Relaxed structures from a DFT study of these cases:
- the reaction Hhfac → C5HF6O2* + H* (by C-H scission; Hhfac = hexafluoroacetylacetone (enol)) on bare W(110)
- the reaction Hhfac → hfac* + H* (by O-H scission; Hhfac = hexafluoroacetylacetone (enol)) on bare W(110)
- hexafluoroacetylacetone (enol) adsorbed on bare W(110)

They can include metastable forms and reference structures, such as a clean host or a free molecule. Learned potentials proposed many of the starting structures, and made any amorphous part.

A slab (C5F6H2O2W64), relaxed in r2SCAN+rVV10 with the first 32 atoms held:
79
Lattice="10.9511 0 0 -3.6504 10.3248 0 0 0 27.5" pbc="T T F"
W 0.913 1.291 6
W 3.65 1.291 6
W 6.388 1.291 6
W 9.126 1.291 6
W 0 3.872 6
W 2.738 3.872 6
W 5.476 3.872 6
W 8.213 3.872 6
W -0.913 6.453 6
W 1.825 6.453 6
W 4.563 6.453 6
W 7.301 6.453 6
W -1.825 9.034 6
W 0.913 9.034 6
W 3.65 9.034 6
W 6.388 9.034 6
W 0 0 8.235
W 2.738 0 8.235
W 5.476 0 8.235
W 8.213 0 8.235
W -0.913 2.581 8.235
W 1.825 2.581 8.235
W 4.563 2.581 8.235
W 7.301 2.581 8.235
W -1.825 5.162 8.235
W 0.913 5.162 8.235
W 3.65 5.162 8.235
W 6.388 5.162 8.235
W -2.738 7.744 8.235
W 0 7.744 8.235
W 2.738 7.744 8.235
W 5.476 7.744 8.235
W -0.009 3.856 10.448
W 2.715 3.851 10.443
W 0.911 1.278 10.474
W 3.656 1.284 10.458
W 6.392 1.295 10.469
W 9.127 1.294 10.479
W 5.466 3.886 10.483
W 8.205 3.88 10.483
W -0.898 6.442 10.49
W 1.836 6.448 10.525
W 4.555 6.462 10.497
W 7.303 6.454 10.476
W -1.817 9.027 10.47
W 0.929 9.018 10.494
W 3.658 9.042 10.47
W 6.396 9.033 10.481
W 0.012 0.005 12.64
W 5.51 0.045 12.619
W 8.233 0.027 12.62
W -0.909 2.592 12.62
W 1.828 2.551 12.596
W 4.561 2.583 12.627
W 7.301 2.584 12.643
W 9.114 5.168 12.635
W -2.711 7.745 12.629
W 5.5 7.755 12.62
W -0.876 10.319 12.628
W 0.911 5.108 12.715
W 3.658 5.1 12.706
W 6.417 5.16 12.674
W 0.001 7.806 12.69
W 2.769 7.835 12.761
O 1.266 7.471 14.322
C 2.331 5.298 14.725
C 3.716 5.809 14.746
C 1.1 6.101 14.675
O 3.867 7.259 14.7
H 2.213 4.373 15.28
F 5.949 5.437 15.449
H 3.503 7.692 15.496
C 4.642 5.272 15.801
F -0.938 6.63 15.774
C 0.24 6.003 15.908
F 4.45 3.974 16.037
F -0.008 4.724 16.232
F 4.495 5.931 16.972
F 0.861 6.571 16.972

A slab (C5F6H2O2W64), relaxed in r2SCAN+rVV10 with the first 32 atoms held:
79
Lattice="10.9511 0 0 -3.6504 10.3248 0 0 0 27.5" pbc="T T F"
W 0.913 1.291 6
W 3.65 1.291 6
W 6.388 1.291 6
W 9.126 1.291 6
W 0 3.872 6
W 2.738 3.872 6
W 5.476 3.872 6
W 8.213 3.872 6
W -0.913 6.453 6
W 1.825 6.453 6
W 4.563 6.453 6
W 7.301 6.453 6
W -1.825 9.034 6
W 0.913 9.034 6
W 3.65 9.034 6
W 6.388 9.034 6
W 0 0 8.235
W 2.738 0 8.235
W 5.476 0 8.235
W 8.213 0 8.235
W -0.913 2.581 8.235
W 1.825 2.581 8.235
W 4.563 2.581 8.235
W 7.301 2.581 8.235
W -1.825 5.162 8.235
W 0.913 5.162 8.235
W 3.65 5.162 8.235
W 6.388 5.162 8.235
W -2.738 7.744 8.235
W 0 7.744 8.235
W 2.738 7.744 8.235
W 5.476 7.744 8.235
W 1.816 6.438 10.448
W 4.54 6.431 10.442
W 0.921 1.29 10.48
W 3.658 1.283 10.469
W 6.404 1.275 10.494
W 9.134 1.298 10.47
W 0.002 3.875 10.479
W 2.736 3.859 10.475
W 5.481 3.865 10.458
W 8.217 3.876 10.469
W -0.921 6.461 10.484
W 7.292 6.468 10.484
W -1.824 9.035 10.477
W 0.927 9.023 10.49
W 3.661 9.029 10.525
W 6.381 9.044 10.497
W 0.022 0.012 12.62
W 2.764 0.002 12.63
W -0.892 2.607 12.619
W 1.84 2.588 12.64
W 4.599 2.576 12.628
W 7.334 2.625 12.619
W 3.654 5.132 12.596
W -1.825 5.163 12.643
W 0.917 5.173 12.621
W 6.387 5.161 12.627
W -0.012 7.75 12.635
W 5.476 0.063 12.689
W -2.71 7.74 12.676
W 2.737 7.689 12.714
W 5.483 7.679 12.702
W 8.243 0.091 12.762
O 3.094 10.042 14.319
C 4.166 7.873 14.725
C 5.55 8.387 14.742
C 2.932 8.673 14.676
O 5.7 9.838 14.697
H 4.051 6.947 15.279
F 7.791 8.005 15.415
H 5.34 10.27 15.495
C 6.486 7.848 15.786
F 0.898 9.207 15.78
C 2.074 8.573 15.91
F 6.293 6.551 16.027
F 1.821 7.294 16.227
F 6.362 8.51 16.958
F 2.698 9.132 16.976

A slab (C5F6H2O2W64), relaxed in r2SCAN+rVV10 with the first 32 atoms held:
79
Lattice="10.9511 0 0 -3.6504 10.3248 0 0 0 27.5" pbc="T T F"
W 0.913 1.291 6
W 3.65 1.291 6
W 6.388 1.291 6
W 9.126 1.291 6
W 0 3.872 6
W 2.738 3.872 6
W 5.476 3.872 6
W 8.213 3.872 6
W -0.913 6.453 6
W 1.825 6.453 6
W 4.563 6.453 6
W 7.301 6.453 6
W -1.825 9.034 6
W 0.913 9.034 6
W 3.65 9.034 6
W 6.388 9.034 6
W 0 0 8.235
W 2.738 0 8.235
W 5.476 0 8.235
W 8.213 0 8.235
W -0.913 2.581 8.235
W 1.825 2.581 8.235
W 4.563 2.581 8.235
W 7.301 2.581 8.235
W -1.825 5.162 8.235
W 0.913 5.162 8.235
W 3.65 5.162 8.235
W 6.388 5.162 8.235
W -2.738 7.744 8.235
W 0 7.744 8.235
W 2.738 7.744 8.235
W 5.476 7.744 8.235
W 5.483 3.896 10.449
W 0.931 1.277 10.495
W 3.651 1.284 10.492
W 6.395 1.306 10.465
W 9.131 1.287 10.467
W 0.018 3.855 10.479
W 2.751 3.866 10.49
W 8.226 3.871 10.475
W -0.907 6.443 10.474
W 7.301 6.449 10.478
W 1.831 6.452 10.467
W 4.556 6.464 10.477
W -1.84 9.015 10.453
W 0.894 9.048 10.491
W 6.377 9.033 10.475
W 3.626 9.051 10.487
W 8.191 0.01 12.635
W -0.901 2.559 12.638
W 7.332 2.582 12.608
W 0.919 5.148 12.619
W -1.815 5.151 12.637
W 6.401 5.17 12.605
W 0.002 7.699 12.614
W 2.731 7.749 12.628
W 8.195 7.726 12.614
W 5.473 7.757 12.637
W 7.276 10.299 12.623
W 1.81 2.598 12.736
W 4.592 2.629 12.655
W 3.644 5.203 12.664
W -0.963 10.241 12.747
W 5.435 0.04 12.779
O 2.888 0.019 14.733
C 4.295 0.126 14.748
C 3.895 2.674 14.721
C 4.801 1.507 14.787
O 2.466 2.447 14.835
H 2.383 1.475 15.085
F 3.65 4.984 15.181
H 5.715 1.662 15.348
F 0.752 8.256 15.632
C 4.217 3.806 15.656
F 5.526 4.039 15.772
C 1.149 9.53 15.837
F 2.49 9.536 15.932
F 3.716 3.645 16.88
F 0.666 9.894 17.041

A slab (C5F6H2O2W64), relaxed in r2SCAN+rVV10 with the first 32 atoms held:
79
Lattice="10.9511 0 0 -3.6504 10.3248 0 0 0 27.5" pbc="T T F"
W 0.913 1.291 6
W 3.65 1.291 6
W 6.388 1.291 6
W 9.126 1.291 6
W 0 3.872 6
W 2.738 3.872 6
W 5.476 3.872 6
W 8.213 3.872 6
W -0.913 6.453 6
W 1.825 6.453 6
W 4.563 6.453 6
W 7.301 6.453 6
W -1.825 9.034 6
W 0.913 9.034 6
W 3.65 9.034 6
W 6.388 9.034 6
W 0 0 8.235
W 2.738 0 8.235
W 5.476 0 8.235
W 8.213 0 8.235
W -0.913 2.581 8.235
W 1.825 2.581 8.235
W 4.563 2.581 8.235
W 7.301 2.581 8.235
W -1.825 5.162 8.235
W 0.913 5.162 8.235
W 3.65 5.162 8.235
W 6.388 5.162 8.235
W -2.738 7.744 8.235
W 0 7.744 8.235
W 2.738 7.744 8.235
W 5.476 7.744 8.235
W 4.57 6.477 10.449
W 0.898 1.271 10.453
W 3.631 1.304 10.493
W 6.364 1.307 10.488
W 9.114 1.289 10.474
W 0.018 3.858 10.495
W 2.738 3.865 10.492
W 5.483 3.887 10.465
W 8.219 3.868 10.467
W -0.894 6.436 10.479
W 1.838 6.447 10.49
W 7.314 6.452 10.475
W -1.82 9.024 10.474
W 0.918 9.033 10.468
W 3.643 9.046 10.478
W 6.388 9.031 10.478
W 5.469 0.005 12.628
W 8.21 0.013 12.637
W 7.278 2.59 12.635
W 10.013 2.555 12.623
W -1.813 5.139 12.638
W 6.419 5.163 12.608
W -2.728 7.731 12.637
W 0.005 7.729 12.619
W 5.487 7.751 12.605
W -0.911 10.279 12.614
W 7.281 10.307 12.614
W 1.775 2.496 12.748
W 0.898 5.179 12.736
W 3.68 5.209 12.654
W 2.732 7.784 12.664
W 4.522 2.621 12.78
O 1.978 2.598 14.733
C 3.385 2.707 14.75
C 2.983 5.255 14.721
C 3.889 4.088 14.786
O 1.553 5.027 14.834
H 1.471 4.056 15.086
F 2.734 7.564 15.183
H 4.803 4.245 15.348
F 3.494 0.516 15.643
C 3.303 6.387 15.656
C 3.891 1.79 15.841
F 4.612 6.622 15.771
F 5.233 1.796 15.932
F 2.805 6.223 16.881
F 3.412 2.16 17.044

A slab (C5F6H2O2W64), relaxed in r2SCAN+rVV10 with the first 32 atoms held:
79
Lattice="10.9511 0 0 -3.6504 10.3248 0 0 0 27.5" pbc="T T F"
W 0.913 1.291 6
W 3.65 1.291 6
W 6.388 1.291 6
W 9.126 1.291 6
W 0 3.872 6
W 2.738 3.872 6
W 5.476 3.872 6
W 8.213 3.872 6
W -0.913 6.453 6
W 1.825 6.453 6
W 4.563 6.453 6
W 7.301 6.453 6
W -1.825 9.034 6
W 0.913 9.034 6
W 3.65 9.034 6
W 6.388 9.034 6
W 0 0 8.235
W 2.738 0 8.235
W 5.476 0 8.235
W 8.213 0 8.235
W -0.913 2.581 8.235
W 1.825 2.581 8.235
W 4.563 2.581 8.235
W 7.301 2.581 8.235
W -1.825 5.162 8.235
W 0.913 5.162 8.235
W 3.65 5.162 8.235
W 6.388 5.162 8.235
W -2.738 7.744 8.235
W 0 7.744 8.235
W 2.738 7.744 8.235
W 5.476 7.744 8.235
W 6.4 9.065 10.443
W 0.924 1.295 10.478
W 3.663 1.284 10.477
W 6.406 1.278 10.495
W 9.139 1.305 10.454
W 0 3.871 10.48
W 2.741 3.862 10.48
W 5.472 3.871 10.487
W 8.2 3.875 10.484
W -0.915 6.449 10.464
W 1.823 6.442 10.478
W 4.561 6.45 10.506
W 7.288 6.449 10.482
W -1.82 9.032 10.458
W 0.918 9.041 10.472
W 3.655 9.028 10.501
W 0.031 0.015 12.6
W 1.833 2.576 12.638
W 4.562 2.572 12.63
W 7.293 2.578 12.639
W 10.033 2.566 12.625
W 0.873 5.125 12.625
W 9.119 5.169 12.639
W -2.728 7.746 12.626
W -0.021 7.704 12.609
W -0.901 10.297 12.64
W 6.42 5.137 12.703
W 3.648 5.155 12.686
W 2.65 7.687 12.654
W 5.583 7.779 12.68
W 1.772 10.303 12.692
W 4.582 10.305 12.727
O 3.548 6.741 14.311
C 4.783 7.335 14.655
C 4.895 8.799 14.729
O 2.493 9.453 14.657
C 3.878 9.881 14.757
F 5.903 5.296 15.167
H 5.792 9.085 15.266
H 2.072 9.194 15.495
C 5.509 6.527 15.69
F 6.937 1.634 15.754
C 7.637 0.499 15.929
F 6.622 7.114 16.127
F 8.902 0.831 16.196
F 4.752 6.222 16.748
F 3.474 10.241 17.053

A slab (C5F6H2O2W64), relaxed in r2SCAN+rVV10 with the first 32 atoms held:
79
Lattice="10.9511 0 0 -3.6504 10.3248 0 0 0 27.5" pbc="T T F"
W 0.913 1.291 6
W 3.65 1.291 6
W 6.388 1.291 6
W 9.126 1.291 6
W 0 3.872 6
W 2.738 3.872 6
W 5.476 3.872 6
W 8.213 3.872 6
W -0.913 6.453 6
W 1.825 6.453 6
W 4.563 6.453 6
W 7.301 6.453 6
W -1.825 9.034 6
W 0.913 9.034 6
W 3.65 9.034 6
W 6.388 9.034 6
W 0 0 8.235
W 2.738 0 8.235
W 5.476 0 8.235
W 8.213 0 8.235
W -0.913 2.581 8.235
W 1.825 2.581 8.235
W 4.563 2.581 8.235
W 7.301 2.581 8.235
W -1.825 5.162 8.235
W 0.913 5.162 8.235
W 3.65 5.162 8.235
W 6.388 5.162 8.235
W -2.738 7.744 8.235
W 0 7.744 8.235
W 2.738 7.744 8.235
W 5.476 7.744 8.235
W -1.848 9.018 10.444
W 0.922 1.283 10.492
W 3.652 1.299 10.502
W 6.375 1.296 10.486
W 9.131 1.286 10.469
W 0.029 3.856 10.485
W 2.753 3.867 10.485
W 5.487 3.892 10.456
W 8.225 3.871 10.473
W -0.907 6.44 10.474
W 1.829 6.45 10.468
W 4.562 6.467 10.474
W 7.301 6.452 10.478
W 0.898 9.021 10.461
W 6.374 9.038 10.476
W 3.624 9.051 10.489
W 8.202 0.015 12.631
W -0.893 2.586 12.62
W 7.342 2.597 12.607
W -1.807 5.161 12.638
W 0.943 5.151 12.64
W 3.662 5.192 12.619
W 6.401 5.187 12.619
W 0.006 7.714 12.609
W 5.463 7.746 12.633
W 8.211 7.729 12.605
W 2.721 7.762 12.64
W -0.952 10.268 12.639
W 4.62 2.654 12.674
W 7.26 10.316 12.665
W 5.446 0.026 12.788
W 1.836 2.58 12.826
C 2.37 0.676 14.71
C 3.72 0.086 14.776
C 4.964 0.873 14.798
O 2.209 2.071 14.753
O 4.717 2.306 14.807
F 0.072 0.166 15.092
H 3.782 2.45 15.132
H 0.129 9.469 15.307
C 1.361 0.035 15.624
F -2.108 9.049 15.804
F 7.052 1.225 15.869
C 5.874 0.585 15.971
F 2.474 9.594 16.081
F 1.298 0.611 16.821
F 5.315 0.984 17.134

A slab (C5F6H2O2W64), relaxed in r2SCAN+rVV10 with the first 32 atoms held:
79
Lattice="10.9511 0 0 -3.6504 10.3248 0 0 0 27.5" pbc="T T F"
W 0.913 1.291 6
W 3.65 1.291 6
W 6.388 1.291 6
W 9.126 1.291 6
W 0 3.872 6
W 2.738 3.872 6
W 5.476 3.872 6
W 8.213 3.872 6
W -0.913 6.453 6
W 1.825 6.453 6
W 4.563 6.453 6
W 7.301 6.453 6
W -1.825 9.034 6
W 0.913 9.034 6
W 3.65 9.034 6
W 6.388 9.034 6
W 0 0 8.235
W 2.738 0 8.235
W 5.476 0 8.235
W 8.213 0 8.235
W -0.913 2.581 8.235
W 1.825 2.581 8.235
W 4.563 2.581 8.235
W 7.301 2.581 8.235
W -1.825 5.162 8.235
W 0.913 5.162 8.235
W 3.65 5.162 8.235
W 6.388 5.162 8.235
W -2.738 7.744 8.235
W 0 7.744 8.235
W 2.738 7.744 8.235
W 5.476 7.744 8.235
W 9.142 1.299 10.449
W 6.401 9.063 10.442
W 0.923 1.294 10.475
W 3.661 1.287 10.466
W 6.407 1.279 10.495
W -0.001 3.867 10.482
W 2.741 3.856 10.471
W 5.47 3.874 10.488
W 8.2 3.877 10.485
W -0.913 6.448 10.465
W 1.828 6.43 10.467
W 4.552 6.449 10.52
W 7.288 6.449 10.476
W -1.817 9.033 10.455
W 0.93 9.03 10.482
W 3.656 9.024 10.534
W 0.032 0.02 12.596
W 1.861 2.562 12.631
W 4.572 2.571 12.626
W 7.29 2.587 12.635
W 10.036 2.551 12.642
W 0.914 5.129 12.635
W 9.11 5.178 12.644
W -2.732 7.744 12.618
W -0.034 7.703 12.606
W -0.882 10.292 12.625
W 8.276 0.014 12.745
W 3.641 5.145 12.703
W 6.428 5.131 12.71
W 2.617 7.663 12.747
W 5.604 7.768 12.673
W 1.77 10.301 12.684
H -0.541 4.239 13.702
O 3.618 6.643 14.307
O 2.531 9.18 14.265
C 4.835 7.277 14.647
C 4.88 8.74 14.723
C 3.78 9.715 14.683
F 6.021 5.271 15.118
H 5.733 9.094 15.291
C 5.598 6.493 15.669
F 6.314 1.153 15.808
C 7.253 0.203 15.941
F 6.7 7.109 16.084
F 8.406 0.805 16.282
F 4.874 6.148 16.73
F 3.23 9.755 16.981

A slab (C5F6H2O2W64), relaxed in r2SCAN+rVV10 with the first 32 atoms held:
79
Lattice="10.9511 0 0 -3.6504 10.3248 0 0 0 27.5" pbc="T T F"
W 0.913 1.291 6
W 3.65 1.291 6
W 6.388 1.291 6
W 9.126 1.291 6
W 0 3.872 6
W 2.738 3.872 6
W 5.476 3.872 6
W 8.213 3.872 6
W -0.913 6.453 6
W 1.825 6.453 6
W 4.563 6.453 6
W 7.301 6.453 6
W -1.825 9.034 6
W 0.913 9.034 6
W 3.65 9.034 6
W 6.388 9.034 6
W 0 0 8.235
W 2.738 0 8.235
W 5.476 0 8.235
W 8.213 0 8.235
W -0.913 2.581 8.235
W 1.825 2.581 8.235
W 4.563 2.581 8.235
W 7.301 2.581 8.235
W -1.825 5.162 8.235
W 0.913 5.162 8.235
W 3.65 5.162 8.235
W 6.388 5.162 8.235
W -2.738 7.744 8.235
W 0 7.744 8.235
W 2.738 7.744 8.235
W 5.476 7.744 8.235
W 6.4 9.059 10.44
W 0.921 1.293 10.478
W 3.666 1.277 10.478
W 6.399 1.28 10.493
W 9.135 1.306 10.452
W -0.005 3.868 10.482
W 2.746 3.856 10.467
W 5.471 3.872 10.479
W 8.201 3.877 10.478
W 1.819 6.436 10.473
W -0.918 6.451 10.465
W 4.55 6.455 10.515
W 7.291 6.454 10.482
W -1.82 9.033 10.467
W 0.921 9.028 10.484
W 3.649 9.03 10.502
W 1.847 2.579 12.644
W 4.562 2.586 12.631
W 7.296 2.601 12.632
W 10.016 2.579 12.62
W 0.869 5.147 12.609
W -1.829 5.173 12.642
W -2.735 7.749 12.638
W -0.005 7.709 12.638
W -3.642 10.307 12.626
W -0.879 10.291 12.631
W 5.421 0.021 12.74
W 3.669 5.122 12.697
W 6.425 5.144 12.671
W 2.649 7.692 12.716
W 5.563 7.757 12.703
W 4.569 10.308 12.709
H 0.375 1.66 13.687
C 4.101 8.651 14.161
O 3.395 6.43 14.299
C 4.521 7.3 14.568
C 3.806 9.986 14.708
O 2.362 10.231 14.86
H 1.954 9.526 15.387
F 5.637 5.647 15.805
F 9.45 0.1 15.888
C 8.116 0.215 15.941
C 5.167 6.917 15.87
F 7.824 1.518 16.105
F 6.193 7.72 16.167
F 4.303 6.952 16.899
F 4.047 9.906 17.061
